Relaxed structures from a DFT study of B2H6 adsorbed on bare NiSi(010), in the setting Pnma, whose b is the shortest axis

They can include metastable forms and reference structures, such as a clean host or a free molecule. Learned potentials proposed many of the starting structures, and made any amorphous part.

A slab (2 B, 6 H, 40 Ni and 40 Si atoms), relaxed in r2SCAN+rVV10 with the first 32 atoms held:
88
Lattice="10.1792 0 0 0 11.0949 0 0 0 28" pbc="T T F"
Si 4.181 0.468 5
Si 9.271 0.468 5
Si 1.636 2.305 5
Si 6.726 2.305 5
Ni 5.048 3.819 5
Ni 10.138 3.819 5
Ni 2.503 4.502 5
Ni 7.593 4.502 5
Si 4.181 6.016 5
Si 9.271 6.016 5
Si 1.636 7.853 5
Si 6.726 7.853 5
Ni 5.048 9.367 5
Ni 10.138 9.367 5
Ni 2.503 10.049 5
Ni 7.593 10.049 5
Ni 2.586 1.046 6.674
Ni 7.676 1.046 6.674
Ni 0.041 1.728 6.674
Ni 5.131 1.728 6.674
Si 3.453 3.242 6.674
Si 8.543 3.242 6.674
Si 0.908 5.079 6.674
Si 5.998 5.079 6.674
Ni 2.586 6.593 6.674
Ni 7.676 6.593 6.674
Ni 0.041 7.276 6.674
Ni 5.131 7.276 6.674
Si 3.453 8.79 6.674
Si 8.543 8.79 6.674
Si 0.908 10.627 6.674
Si 5.998 10.627 6.674
Si 4.206 5.845 8.201
Si 9.231 5.839 8.184
Si 1.636 8.041 8.177
Si 6.73 7.976 8.218
Ni 2.468 4.423 8.328
Ni 7.53 4.4 8.347
Ni 7.584 10.107 8.345
Si 4.175 0.568 8.404
Si 9.249 0.588 8.43
Si 1.612 2.232 8.429
Ni 5.033 3.726 8.362
Ni 10.078 3.718 8.42
Ni 5.031 9.46 8.374
Ni 10.109 9.493 8.374
Ni 2.493 10.159 8.368
Si 6.715 2.21 8.453
Ni 2.582 6.614 9.584
Ni 0.033 7.268 9.571
Ni 7.659 6.565 9.694
Ni 5.142 7.222 9.655
Si 0.873 5.169 9.875
Si 3.438 8.694 9.892
Si 8.502 8.694 9.898
Si 5.967 5.062 10.026
Ni 7.689 1.036 10.15
Ni 2.581 1.115 10.203
Ni 5.077 1.687 10.165
Si 3.55 3.456 10.152
Si 0.976 10.614 10.165
Si 5.998 10.614 10.161
Ni 10.167 1.723 10.288
Si 8.352 3.285 10.258
Ni 10.123 8.971 11.446
Ni 10.026 4.141 11.505
Ni 2.397 5.003 11.51
Ni 5.014 8.91 11.51
Ni 7.521 9.744 11.547
Si 9.229 0.037 11.58
Si 4.2 6.435 11.568
Si 9.447 6.411 11.553
Si 1.688 7.432 11.567
Si 6.87 7.538 11.593
Ni 2.428 9.641 11.58
Si 1.597 2.755 11.69
Ni 7.556 5.14 11.726
Si 4.164 11.046 11.749
Ni 4.95 4.207 11.877
Si 3.812 2.171 12.295
H 7.619 4.405 13.122
H 5.375 3.918 13.392
B 6.396 4.694 13.468
H 6.122 5.898 13.921
H 6.688 4.198 14.715
B 6.369 5.393 15.109
H 7.355 5.922 15.512
H 5.348 5.347 15.713

A slab (2 B, 6 H, 40 Ni and 40 Si atoms), relaxed in r2SCAN+rVV10 with the first 32 atoms held:
88
Lattice="10.1792 0 0 0 11.0949 0 0 0 28" pbc="T T F"
Si 4.181 0.468 5
Si 9.271 0.468 5
Si 1.636 2.305 5
Si 6.726 2.305 5
Ni 5.048 3.819 5
Ni 10.138 3.819 5
Ni 2.503 4.502 5
Ni 7.593 4.502 5
Si 4.181 6.016 5
Si 9.271 6.016 5
Si 1.636 7.853 5
Si 6.726 7.853 5
Ni 5.048 9.367 5
Ni 10.138 9.367 5
Ni 2.503 10.049 5
Ni 7.593 10.049 5
Ni 2.586 1.046 6.674
Ni 7.676 1.046 6.674
Ni 0.041 1.728 6.674
Ni 5.131 1.728 6.674
Si 3.453 3.242 6.674
Si 8.543 3.242 6.674
Si 0.908 5.079 6.674
Si 5.998 5.079 6.674
Ni 2.586 6.593 6.674
Ni 7.676 6.593 6.674
Ni 0.041 7.276 6.674
Ni 5.131 7.276 6.674
Si 3.453 8.79 6.674
Si 8.543 8.79 6.674
Si 0.908 10.627 6.674
Si 5.998 10.627 6.674
Si 9.271 5.844 8.196
Si 4.17 5.851 8.199
Si 1.64 8.018 8.193
Si 6.724 8.021 8.194
Ni 10.105 9.459 8.335
Si 4.167 0.565 8.417
Si 9.258 0.561 8.414
Si 1.615 2.202 8.418
Si 6.721 2.205 8.419
Ni 5.035 3.724 8.37
Ni 10.118 3.725 8.371
Ni 2.459 4.397 8.377
Ni 7.57 4.395 8.386
Ni 5.015 9.465 8.358
Ni 2.483 10.143 8.38
Ni 7.572 10.145 8.371
Ni 2.564 6.606 9.634
Ni 7.676 6.623 9.625
Ni 0.038 7.261 9.609
Ni 5.126 7.263 9.631
Si 5.965 5.175 9.906
Si 3.422 8.704 9.919
Si 8.529 8.725 9.916
Si 0.832 5.148 9.977
Ni 2.535 1.09 10.236
Ni 7.646 1.1 10.234
Ni 0.005 1.646 10.231
Ni 5.09 1.667 10.235
Si 3.513 3.316 10.162
Si 8.674 3.356 10.227
Si 0.923 10.524 10.17
Si 6.043 10.547 10.177
Si 1.583 2.796 11.546
Si 6.679 2.79 11.537
Ni 2.488 4.935 11.5
Ni 7.551 4.959 11.498
Ni 5.011 8.924 11.524
Ni 10.1 8.895 11.545
Si 4.127 0.005 11.618
Ni 4.979 4.206 11.612
Si 4.273 6.43 11.603
Si 9.325 6.491 11.564
Si 1.74 7.447 11.605
Si 6.807 7.446 11.598
Ni 2.424 9.678 11.607
Ni 7.521 9.665 11.617
Si 9.224 11.091 11.657
Ni 10.077 4.27 11.823
H 9.577 4.184 13.475
H 9.766 2.071 13.593
H 7.774 2.004 14.055
B 10.007 3.237 14.138
B 8.858 1.978 14.55
H 0.898 3.277 14.645
H 9.093 3.158 15.091
H 9.192 1.132 15.312

A slab (2 B, 6 H, 40 Ni and 40 Si atoms), relaxed in r2SCAN+rVV10 with the first 32 atoms held:
88
Lattice="10.1792 0 0 0 11.0949 0 0 0 28" pbc="T T F"
Si 4.181 0.468 5
Si 9.271 0.468 5
Si 1.636 2.305 5
Si 6.726 2.305 5
Ni 5.048 3.819 5
Ni 10.138 3.819 5
Ni 2.503 4.502 5
Ni 7.593 4.502 5
Si 4.181 6.016 5
Si 9.271 6.016 5
Si 1.636 7.853 5
Si 6.726 7.853 5
Ni 5.048 9.367 5
Ni 10.138 9.367 5
Ni 2.503 10.049 5
Ni 7.593 10.049 5
Ni 2.586 1.046 6.674
Ni 7.676 1.046 6.674
Ni 0.041 1.728 6.674
Ni 5.131 1.728 6.674
Si 3.453 3.242 6.674
Si 8.543 3.242 6.674
Si 0.908 5.079 6.674
Si 5.998 5.079 6.674
Ni 2.586 6.593 6.674
Ni 7.676 6.593 6.674
Ni 0.041 7.276 6.674
Ni 5.131 7.276 6.674
Si 3.453 8.79 6.674
Si 8.543 8.79 6.674
Si 0.908 10.627 6.674
Si 5.998 10.627 6.674
Si 9.251 5.837 8.19
Si 4.185 5.855 8.198
Si 1.638 8.023 8.185
Si 6.724 7.989 8.209
Ni 2.448 4.423 8.328
Ni 7.585 10.112 8.344
Si 4.168 0.561 8.4
Si 9.264 0.565 8.414
Si 1.624 2.226 8.429
Ni 5.039 3.727 8.371
Ni 10.099 3.716 8.379
Ni 7.554 4.391 8.394
Ni 5.025 9.464 8.378
Ni 10.115 9.473 8.36
Ni 2.492 10.145 8.366
Si 6.714 2.201 8.462
Ni 2.562 6.602 9.606
Ni 0.037 7.253 9.588
Ni 7.659 6.575 9.68
Ni 5.138 7.241 9.651
Si 0.828 5.129 9.948
Si 3.426 8.684 9.907
Si 8.514 8.7 9.889
Si 5.938 5.116 9.972
Ni 7.724 1.017 10.138
Si 3.493 3.4 10.104
Ni 2.581 1.113 10.212
Ni 5.07 1.686 10.152
Si 8.505 3.235 10.192
Si 0.989 10.569 10.17
Si 5.991 10.633 10.162
Ni 0.034 1.692 10.269
Ni 2.425 4.98 11.512
Si 9.329 6.492 11.543
Ni 5.021 8.933 11.503
Ni 10.117 8.939 11.476
Ni 7.529 9.767 11.532
Si 9.254 0.034 11.594
Ni 7.642 4.898 11.582
Si 4.253 6.401 11.583
Si 1.695 7.407 11.583
Si 6.879 7.564 11.595
Ni 2.432 9.626 11.609
Si 1.631 2.743 11.693
Ni 4.926 4.177 11.716
Ni 10.037 4.193 11.771
Si 4.157 11.066 11.768
H 6.445 4.113 12.304
Si 3.877 2.2 12.359
B 8.506 3.934 13.117
H 9.767 3.812 13.348
H 7.998 2.724 13.361
H 8.055 4.482 14.243
B 7.781 3.23 14.553
H 6.603 3.203 14.714
H 8.557 2.797 15.343

A slab (2 B, 6 H, 40 Ni and 40 Si atoms), relaxed in r2SCAN+rVV10 with the first 32 atoms held:
88
Lattice="10.1792 0 0 0 11.0949 0 0 0 28" pbc="T T F"
Si 4.181 0.468 5
Si 9.271 0.468 5
Si 1.636 2.305 5
Si 6.726 2.305 5
Ni 5.048 3.819 5
Ni 10.138 3.819 5
Ni 2.503 4.502 5
Ni 7.593 4.502 5
Si 4.181 6.016 5
Si 9.271 6.016 5
Si 1.636 7.853 5
Si 6.726 7.853 5
Ni 5.048 9.367 5
Ni 10.138 9.367 5
Ni 2.503 10.049 5
Ni 7.593 10.049 5
Ni 2.586 1.046 6.674
Ni 7.676 1.046 6.674
Ni 0.041 1.728 6.674
Ni 5.131 1.728 6.674
Si 3.453 3.242 6.674
Si 8.543 3.242 6.674
Si 0.908 5.079 6.674
Si 5.998 5.079 6.674
Ni 2.586 6.593 6.674
Ni 7.676 6.593 6.674
Ni 0.041 7.276 6.674
Ni 5.131 7.276 6.674
Si 3.453 8.79 6.674
Si 8.543 8.79 6.674
Si 0.908 10.627 6.674
Si 5.998 10.627 6.674
Si 4.172 5.83 8.187
Si 9.268 5.827 8.18
Si 1.631 8.042 8.18
Si 6.724 8.032 8.182
Si 4.169 0.571 8.418
Si 9.259 0.58 8.424
Si 1.619 2.204 8.407
Si 6.724 2.195 8.44
Ni 5.029 3.713 8.383
Ni 10.117 3.715 8.36
Ni 2.458 4.385 8.377
Ni 7.561 4.39 8.367
Ni 5.012 9.474 8.359
Ni 10.1 9.483 8.37
Ni 2.478 10.156 8.389
Ni 7.576 10.155 8.373
Ni 2.564 6.611 9.581
Ni 7.673 6.612 9.595
Ni 0.034 7.25 9.578
Ni 5.126 7.257 9.595
Si 0.855 5.143 9.94
Si 5.969 5.166 9.898
Si 3.42 8.69 9.9
Si 8.518 8.707 9.898
Ni 2.542 1.072 10.202
Ni 0.028 1.693 10.215
Ni 5.088 1.683 10.239
Si 3.435 3.289 10.195
Si 8.65 3.344 10.207
Si 0.874 10.58 10.207
Si 6.067 10.57 10.172
Ni 7.663 1.111 10.279
Ni 2.476 4.971 11.484
Ni 7.558 4.957 11.491
Ni 5.032 8.928 11.472
Ni 10.084 8.899 11.496
Si 6.689 2.769 11.587
Ni 4.971 4.173 11.572
Si 4.28 6.412 11.559
Si 9.34 6.472 11.56
Si 1.713 7.432 11.558
Si 6.818 7.442 11.574
Ni 2.411 9.673 11.568
Ni 7.538 9.669 11.597
Si 4.117 11.086 11.566
Si 1.609 2.696 11.713
Ni 10.081 4.253 11.717
Si 9.229 0.088 11.761
H 9.59 0.609 13.118
H 9.764 3.788 13.504
B 1.752 2.527 13.714
H 0.575 2.081 14.186
H 1.582 3.756 14.228
H 2.6 2.03 14.386
B 0.352 3.354 14.358
H 0.047 3.533 15.494

A slab (40 Ni and 40 Si atoms), relaxed in r2SCAN+rVV10 with the first 32 atoms held:
80
Lattice="10.1792 0 0 0 11.0949 0 0 0 24" pbc="T T F"
Si 4.181 0.468 5
Si 9.271 0.468 5
Si 1.636 2.305 5
Si 6.726 2.305 5
Ni 5.048 3.819 5
Ni 10.138 3.819 5
Ni 2.503 4.502 5
Ni 7.593 4.502 5
Si 4.181 6.016 5
Si 9.271 6.016 5
Si 1.636 7.853 5
Si 6.726 7.853 5
Ni 5.048 9.367 5
Ni 10.138 9.367 5
Ni 2.503 10.049 5
Ni 7.593 10.049 5
Ni 2.586 1.046 6.674
Ni 7.676 1.046 6.674
Ni 0.041 1.728 6.674
Ni 5.131 1.728 6.674
Si 3.453 3.242 6.674
Si 8.543 3.242 6.674
Si 0.908 5.079 6.674
Si 5.998 5.079 6.674
Ni 2.586 6.593 6.674
Ni 7.676 6.593 6.674
Ni 0.041 7.276 6.674
Ni 5.131 7.276 6.674
Si 3.453 8.79 6.674
Si 8.543 8.79 6.674
Si 0.908 10.627 6.674
Si 5.998 10.627 6.674
Si 4.2 5.833 8.195
Si 9.255 5.816 8.178
Si 1.634 8.032 8.185
Si 6.713 8.028 8.175
Ni 2.454 4.427 8.296
Ni 7.584 10.126 8.346
Si 4.167 0.571 8.403
Si 9.254 0.587 8.433
Si 1.607 2.222 8.439
Ni 5.035 3.723 8.383
Ni 10.072 3.7 8.428
Ni 7.535 4.384 8.351
Ni 5.014 9.474 8.369
Ni 10.111 9.487 8.371
Ni 2.488 10.154 8.364
Si 6.717 2.208 8.458
Ni 7.651 6.606 9.55
Ni 2.589 6.604 9.587
Ni 5.14 7.235 9.611
Ni 0.033 7.251 9.581
Si 0.885 5.156 9.877
Si 3.434 8.687 9.892
Si 8.503 8.683 9.888
Si 6.017 5.082 10.02
Ni 7.681 1.021 10.149
Si 3.442 3.373 10.084
Ni 2.579 1.1 10.217
Ni 5.074 1.683 10.165
Si 0.974 10.595 10.167
Si 5.988 10.608 10.167
Ni 10.155 1.702 10.297
Si 8.321 3.265 10.339
Ni 10.127 8.946 11.443
Ni 10.047 4.132 11.513
Ni 2.404 4.992 11.521
Si 4.292 6.345 11.541
Si 6.846 7.445 11.543
Ni 5.023 8.898 11.49
Ni 7.505 9.691 11.546
Ni 4.863 4.102 11.645
Ni 7.667 5.158 11.557
Si 9.506 6.415 11.613
Si 1.715 7.407 11.582
Ni 2.425 9.622 11.584
Si 9.211 11.091 11.561
Si 1.594 2.728 11.712
Si 4.16 11.026 11.766
Si 3.83 2.159 12.321

A slab (2 B, 6 H, 40 Ni and 40 Si atoms), relaxed in rev-vdW-DF2 with the first 32 atoms held:
88
Lattice="10.2708 0 0 0 11.1947 0 0 0 28.252" pbc="T T F"
Si 4.219 0.472 5.045
Si 9.354 0.472 5.045
Si 1.651 2.326 5.045
Si 6.787 2.326 5.045
Ni 5.093 3.853 5.045
Ni 10.229 3.853 5.045
Ni 2.526 4.543 5.045
Ni 7.661 4.543 5.045
Si 4.219 6.07 5.045
Si 9.354 6.07 5.045
Si 1.651 7.924 5.045
Si 6.787 7.924 5.045
Ni 5.093 9.451 5.045
Ni 10.229 9.451 5.045
Ni 2.526 10.139 5.045
Ni 7.661 10.139 5.045
Ni 2.609 1.055 6.734
Ni 7.745 1.055 6.734
Ni 0.041 1.744 6.734
Ni 5.177 1.744 6.734
Si 3.484 3.271 6.734
Si 8.62 3.271 6.734
Si 0.916 5.125 6.734
Si 6.052 5.125 6.734
Ni 2.609 6.652 6.734
Ni 7.745 6.652 6.734
Ni 0.041 7.341 6.734
Ni 5.177 7.341 6.734
Si 3.484 8.869 6.734
Si 8.62 8.869 6.734
Si 0.916 10.723 6.734
Si 6.052 10.723 6.734
Si 4.231 5.909 8.276
Si 9.305 5.9 8.263
Si 6.778 8.041 8.296
Si 1.64 8.101 8.258
Ni 5.076 3.767 8.433
Ni 7.597 4.436 8.42
Ni 2.488 4.462 8.398
Ni 5.075 9.548 8.446
Ni 10.197 9.577 8.44
Ni 2.511 10.243 8.439
Ni 7.648 10.194 8.415
Si 4.196 0.575 8.478
Si 9.318 0.591 8.5
Si 6.757 2.226 8.524
Si 1.611 2.25 8.501
Ni 10.163 3.753 8.491
Ni 2.601 6.676 9.689
Ni 0.03 7.326 9.675
Ni 7.725 6.631 9.786
Ni 5.184 7.281 9.753
Si 0.889 5.204 9.955
Si 3.476 8.775 9.969
Si 8.589 8.779 9.979
Si 6.031 5.102 10.107
Ni 7.753 1.05 10.234
Ni 5.119 1.702 10.25
Si 3.576 3.477 10.23
Si 0.978 10.701 10.247
Si 6.057 10.707 10.249
Ni 2.595 1.118 10.281
Si 8.44 3.313 10.345
Ni 10.256 1.732 10.366
Ni 10.126 4.167 11.604
Ni 2.422 5.028 11.613
Ni 5.059 9 11.611
Ni 10.213 9.064 11.556
Ni 7.592 9.829 11.646
Si 9.302 0.05 11.694
Si 9.544 6.443 11.673
Si 4.252 6.452 11.681
Si 1.708 7.511 11.696
Si 6.926 7.611 11.705
Ni 2.446 9.729 11.671
Si 1.603 2.756 11.791
Ni 7.627 5.175 11.821
Si 4.186 11.145 11.838
Ni 5.004 4.213 11.96
Si 3.839 2.18 12.421
H 7.683 4.414 13.235
H 5.467 3.918 13.495
B 6.47 4.707 13.59
H 6.177 5.927 13.996
H 6.753 4.25 14.86
B 6.412 5.458 15.212
H 7.387 6.018 15.617
H 5.375 5.42 15.804

A slab (2 B, 6 H, 40 Ni and 40 Si atoms), relaxed in vdW-DF2 with the first 32 atoms held:
88
Lattice="10.5823 0 0 0 11.5342 0 0 0 29.1088" pbc="T T F"
Si 4.347 0.486 5.198
Si 9.638 0.486 5.198
Si 1.701 2.396 5.198
Si 6.992 2.396 5.198
Ni 5.248 3.97 5.198
Ni 10.54 3.97 5.198
Ni 2.602 4.68 5.198
Ni 7.894 4.68 5.198
Si 4.347 6.254 5.198
Si 9.638 6.254 5.198
Si 1.701 8.164 5.198
Si 6.992 8.164 5.198
Ni 5.248 9.738 5.198
Ni 10.54 9.738 5.198
Ni 2.602 10.447 5.198
Ni 7.894 10.447 5.198
Ni 2.688 1.087 6.938
Ni 7.98 1.087 6.938
Ni 0.043 1.796 6.938
Ni 5.334 1.796 6.938
Si 3.59 3.37 6.938
Si 8.881 3.37 6.938
Si 0.944 5.28 6.938
Si 6.236 5.28 6.938
Ni 2.688 6.854 6.938
Ni 7.98 6.854 6.938
Ni 0.043 7.564 6.938
Ni 5.334 7.564 6.938
Si 3.59 9.138 6.938
Si 8.881 9.138 6.938
Si 0.944 11.048 6.938
Si 6.236 11.048 6.938
Si 4.296 0.48 8.645
Ni 7.883 4.634 8.636
Ni 2.588 4.656 8.638
Si 4.329 6.201 8.612
Si 9.587 6.203 8.613
Si 1.657 8.199 8.626
Si 6.957 8.198 8.627
Ni 7.903 10.409 8.646
Si 9.593 0.494 8.666
Si 1.659 2.412 8.678
Si 6.97 2.402 8.7
Ni 5.262 3.983 8.672
Ni 10.513 3.98 8.696
Ni 5.26 9.805 8.711
Ni 10.543 9.792 8.672
Ni 2.602 10.43 8.657
Ni 5.289 1.756 10.321
Si 3.602 3.358 10.333
Ni 2.662 6.87 10.294
Ni 7.937 6.878 10.305
Ni 5.322 7.492 10.306
Ni 10.581 7.501 10.315
Si 3.597 9.029 10.329
Ni 8.023 1.13 10.371
Ni 2.669 1.171 10.449
Si 0.934 5.327 10.359
Si 6.295 5.253 10.432
Si 8.884 9.064 10.355
Si 0.973 11.12 10.409
Ni 0.006 1.757 10.456
Si 8.801 3.331 10.483
Si 6.277 11.171 10.452
Ni 5.246 9.67 11.833
Ni 10.489 4.065 11.924
Ni 2.55 4.718 11.866
Ni 10.537 9.707 11.861
Ni 2.556 10.306 11.864
Ni 7.871 10.368 11.893
Si 9.588 0.295 12.048
Ni 5.136 4.029 11.991
Ni 7.893 4.719 12.027
Si 4.342 6.195 12.016
Si 7.02 8.206 12.04
Si 4.325 0.218 12.071
Si 9.624 6.226 12.099
Si 1.669 8.157 12.063
Si 1.58 2.553 12.188
Si 3.857 2.368 12.966
H 7.682 4.215 13.868
B 7.078 4.123 14.908
H 6.095 4.981 14.931
H 6.719 3.06 15.275
H 7.197 6.617 15.455
H 7.805 4.706 15.833
B 6.815 5.579 15.871
H 6.25 5.475 16.903

A slab (2 B, 6 H, 40 Ni and 40 Si atoms), relaxed in RPBE with the first 32 atoms held:
88
Lattice="10.3644 0 0 0 11.2968 0 0 0 28.5096" pbc="T T F"
Si 4.257 0.476 5.091
Si 9.44 0.476 5.091
Si 1.666 2.347 5.091
Si 6.848 2.347 5.091
Ni 5.14 3.889 5.091
Ni 10.322 3.889 5.091
Ni 2.549 4.584 5.091
Ni 7.731 4.584 5.091
Si 4.257 6.125 5.091
Si 9.44 6.125 5.091
Si 1.666 7.996 5.091
Si 6.848 7.996 5.091
Ni 5.14 9.537 5.091
Ni 10.322 9.537 5.091
Ni 2.549 10.232 5.091
Ni 7.731 10.232 5.091
Ni 2.633 1.065 6.795
Ni 7.816 1.065 6.795
Ni 0.042 1.759 6.795
Ni 5.224 1.759 6.795
Si 3.516 3.301 6.795
Si 8.699 3.301 6.795
Si 0.924 5.171 6.795
Si 6.107 5.171 6.795
Ni 2.633 6.713 6.795
Ni 7.816 6.713 6.795
Ni 0.042 7.408 6.795
Ni 5.224 7.408 6.795
Si 3.516 8.95 6.795
Si 8.699 8.95 6.795
Si 0.924 10.82 6.795
Si 6.107 10.82 6.795
Si 4.28 5.94 8.338
Si 9.399 5.931 8.321
Si 1.664 8.197 8.317
Si 6.85 8.134 8.358
Ni 5.122 3.789 8.518
Ni 2.509 4.494 8.477
Ni 7.662 4.471 8.495
Ni 5.119 9.641 8.526
Ni 10.29 9.675 8.525
Ni 2.535 10.349 8.52
Ni 7.721 10.296 8.498
Si 4.247 0.585 8.555
Si 9.416 0.605 8.582
Si 6.833 2.243 8.605
Si 1.639 2.266 8.58
Ni 10.257 3.776 8.576
Ni 2.627 6.734 9.739
Ni 0.03 7.394 9.722
Ni 7.794 6.685 9.843
Ni 5.232 7.349 9.808
Si 0.89 5.261 10.046
Si 3.498 8.848 10.059
Si 8.657 8.846 10.068
Si 6.079 5.15 10.207
Ni 7.828 1.059 10.337
Ni 5.166 1.718 10.348
Si 3.617 3.528 10.341
Si 6.104 10.809 10.348
Ni 2.62 1.133 10.387
Si 8.512 3.354 10.44
Si 0.999 10.793 10.353
Ni 10.351 1.748 10.478
Ni 10.213 4.224 11.716
Ni 2.445 5.108 11.723
Si 9.622 6.531 11.744
Ni 5.101 9.074 11.712
Ni 10.307 9.111 11.655
Si 9.393 0.012 11.757
Si 4.306 6.537 11.765
Si 1.734 7.559 11.768
Si 6.979 7.66 11.782
Ni 2.475 9.801 11.791
Ni 7.652 9.902 11.754
Si 1.63 2.814 11.878
Ni 7.687 5.252 11.946
Si 4.223 11.253 11.932
Ni 5.047 4.277 12.093
Si 3.863 2.202 12.52
H 7.74 4.505 13.393
H 5.53 3.97 13.64
B 6.53 4.757 13.763
H 6.239 5.964 14.216
H 6.818 4.256 15.024
B 6.475 5.452 15.422
H 7.45 6.003 15.847
H 5.437 5.395 16.013

A slab (40 Ni and 40 Si atoms), relaxed in RPBE with the first 32 atoms held:
80
Lattice="10.3644 0 0 0 11.2968 0 0 0 28.5096" pbc="T T F"
Si 4.257 0.476 5.091
Si 9.44 0.476 5.091
Si 1.666 2.347 5.091
Si 6.848 2.347 5.091
Ni 5.14 3.889 5.091
Ni 10.322 3.889 5.091
Ni 2.549 4.584 5.091
Ni 7.731 4.584 5.091
Si 4.257 6.125 5.091
Si 9.44 6.125 5.091
Si 1.666 7.996 5.091
Si 6.848 7.996 5.091
Ni 5.14 9.537 5.091
Ni 10.322 9.537 5.091
Ni 2.549 10.232 5.091
Ni 7.731 10.232 5.091
Ni 2.633 1.065 6.795
Ni 7.816 1.065 6.795
Ni 0.042 1.759 6.795
Ni 5.224 1.759 6.795
Si 3.516 3.301 6.795
Si 8.699 3.301 6.795
Si 0.924 5.171 6.795
Si 6.107 5.171 6.795
Ni 2.633 6.713 6.795
Ni 7.816 6.713 6.795
Ni 0.042 7.408 6.795
Ni 5.224 7.408 6.795
Si 3.516 8.95 6.795
Si 8.699 8.95 6.795
Si 0.924 10.82 6.795
Si 6.107 10.82 6.795
Si 4.254 5.95 8.341
Si 9.437 5.95 8.341
Si 1.664 8.171 8.341
Si 6.846 8.171 8.341
Ni 5.117 3.787 8.529
Ni 10.3 3.786 8.529
Ni 2.513 4.476 8.506
Ni 7.695 4.476 8.506
Ni 5.105 9.645 8.506
Ni 10.286 9.645 8.506
Ni 2.526 10.334 8.528
Ni 7.709 10.334 8.529
Si 4.239 0.586 8.574
Si 9.422 0.586 8.574
Si 1.648 2.239 8.574
Si 6.829 2.239 8.574
Ni 2.628 6.735 9.796
Ni 7.81 6.734 9.795
Ni 0.037 7.386 9.795
Ni 5.219 7.386 9.796
Si 0.9 5.251 10.091
Si 6.082 5.251 10.091
Si 3.491 8.87 10.091
Si 8.672 8.868 10.091
Ni 2.579 1.121 10.433
Ni 7.761 1.12 10.433
Ni 5.169 1.703 10.433
Ni 10.353 1.704 10.433
Si 3.55 3.389 10.357
Si 8.732 3.388 10.358
Si 0.961 10.733 10.358
Si 6.14 10.733 10.358
Ni 2.511 5.045 11.737
Ni 7.693 5.045 11.737
Ni 5.101 9.076 11.738
Ni 10.284 9.077 11.737
Si 1.608 2.829 11.808
Si 6.79 2.829 11.807
Ni 5.061 4.279 11.824
Ni 10.245 4.279 11.823
Si 4.358 6.539 11.801
Si 9.539 6.539 11.8
Si 1.764 7.581 11.802
Si 6.949 7.582 11.8
Ni 2.471 9.839 11.825
Ni 7.653 9.842 11.823
Si 4.199 11.291 11.808
Si 9.38 11.291 11.805

A slab (2 B, 6 H, 40 Ni and 40 Si atoms), relaxed in rev-vdW-DF2 with the first 32 atoms held:
88
Lattice="10.2708 0 0 0 11.1947 0 0 0 28.252" pbc="T T F"
Si 4.219 0.472 5.045
Si 9.354 0.472 5.045
Si 1.651 2.326 5.045
Si 6.787 2.326 5.045
Ni 5.093 3.853 5.045
Ni 10.229 3.853 5.045
Ni 2.526 4.543 5.045
Ni 7.661 4.543 5.045
Si 4.219 6.07 5.045
Si 9.354 6.07 5.045
Si 1.651 7.924 5.045
Si 6.787 7.924 5.045
Ni 5.093 9.451 5.045
Ni 10.229 9.451 5.045
Ni 2.526 10.139 5.045
Ni 7.661 10.139 5.045
Ni 2.609 1.055 6.734
Ni 7.745 1.055 6.734
Ni 0.041 1.744 6.734
Ni 5.177 1.744 6.734
Si 3.484 3.271 6.734
Si 8.62 3.271 6.734
Si 0.916 5.125 6.734
Si 6.052 5.125 6.734
Ni 2.609 6.652 6.734
Ni 7.745 6.652 6.734
Ni 0.041 7.341 6.734
Ni 5.177 7.341 6.734
Si 3.484 8.869 6.734
Si 8.62 8.869 6.734
Si 0.916 10.723 6.734
Si 6.052 10.723 6.734
Si 4.198 5.905 8.275
Si 9.344 5.899 8.269
Si 1.638 8.09 8.27
Si 6.773 8.079 8.272
Ni 5.075 3.761 8.446
Ni 10.208 3.761 8.416
Ni 2.482 4.43 8.446
Ni 7.635 4.435 8.442
Ni 5.057 9.554 8.427
Ni 10.192 9.557 8.437
Ni 7.636 10.231 8.445
Si 4.188 0.576 8.492
Si 9.32 0.564 8.471
Si 1.63 2.226 8.475
Si 6.772 2.224 8.508
Ni 2.497 10.238 8.459
Ni 2.585 6.674 9.71
Ni 7.744 6.673 9.726
Ni 0.035 7.306 9.702
Ni 5.172 7.315 9.723
Si 0.873 5.168 10.037
Si 6.043 5.198 9.988
Si 3.464 8.782 9.989
Si 8.608 8.791 9.983
Ni 0.014 1.705 10.231
Si 6.107 10.675 10.248
Ni 2.554 1.082 10.312
Ni 7.729 1.121 10.348
Ni 5.133 1.706 10.31
Si 3.479 3.336 10.281
Si 8.742 3.389 10.297
Si 0.882 10.666 10.285
Ni 2.508 5.002 11.61
Ni 7.63 4.968 11.618
Ni 10.174 8.998 11.613
Ni 5.076 9.052 11.584
Si 4.157 0.041 11.706
Si 1.585 2.697 11.738
Si 6.758 2.755 11.707
Ni 5.037 4.183 11.672
Si 4.342 6.422 11.694
Si 9.433 6.487 11.688
Si 1.748 7.548 11.69
Si 6.881 7.556 11.708
Ni 2.444 9.794 11.664
Ni 7.608 9.787 11.679
Si 9.307 0.112 11.834
Ni 10.2 4.276 11.875
H 9.701 0.669 13.179
B 0.92 3.183 13.552
H 10.144 3.896 13.565
H 0.603 2.162 14.35
H 1.795 3.749 14.368
B 1.392 2.796 15.202
H 2.334 2.084 15.388
H 0.754 3.279 16.089
